LiCuGa2SeS3 (P1)

LiCuGa2SeS3 was built from LiCuGa2Se4 (I-4; itself a constructed crystal) by replacing 75% of the Se by S in an ordered pattern.

How was it computed?
Structure relaxed by HSE06 in our DFT code. Relaxed separately: r2SCAN (our DFT code) and the machine-learned potential SevenNet-0.

Computing times, on virtual CPUs of a shared AMD EPYC server
Method | k-points | One run
HSE06 (our DFT code) | 3×3×3 | 1.7 min on 1 CPU
r2SCAN (our DFT code) | 7×7×7 | 2.7 min on 2 CPUs
r2SCAN+rVV10 (our DFT code) | 7×7×7 | 3.1 min on 1 CPU
rMS-RPBEl (VASP) | 7×7×7 | not given
HSEsol (our DFT code) | 3×3×3 | 75 s on 1 CPU
SevenNet-0 | n/a | under 1 s on 1 CPU
One run is the wall time to compute the 8-atom cell from scratch, at fixed geometry with those k-points, plus any analysis of its bands, orbitals and charges, which differs between methods. Semilocal runs correct the energies, forces and stresses of HSE06 (our DFT code) and HSEsol (our DFT code) for a coarse k-mesh, and a single run's time leaves them out.

The formation energy's elemental references include the S8 molecule. The HSE06 k-mesh is coarse, which can put its gap about 0.05 eV off.

Where are the atoms?
The crystal is triclinic, P1 (No. 1), with a = 5.488 Å, b = 5.544 Å, c = 6.544 Å, α = 114.4°, β = 114.4°, γ = 90.4°. Its sites are Li (0.997, 0.995, 0.016); Cu (0.734, 0.255, 0.486); Ga (0.509, 0.507, 0.003), (0.256, 0.744, 0.497); S (0.875, 0.394, 0.253), (0.614, 0.618, 0.743), (0.387, 0.862, 0.254); Se (0.128, 0.126, 0.748).

What does the calculation predict?
Property | Method and value
Band gap (eV) | HSE06 gives 2.73, r2SCAN gives 1.87
Formation energy (eV/atom) | HSE06 gives −0.917, r2SCAN gives −0.925, SevenNet-0 gives −0.776
Volume per atom (Å³) | HSE06 gives 20.17, r2SCAN gives 19.92, SevenNet-0 gives 20.44
Bulk modulus (GPa) | SevenNet-0 gives 51
Harmonic-mean electron mass (m_e) | r2SCAN gives 0.226
Harmonic-mean hole mass (m_e) | r2SCAN gives 0.66

In HSE06 the gap is direct.

What is known of its stability?
At 0 K, HSE06 finds no imaginary vibration at the zone centre. Its HSE06 energy of mixing from LiCuGa2Se4 and LiCuGa2S4 in the I-4 structure is +4 meV/atom.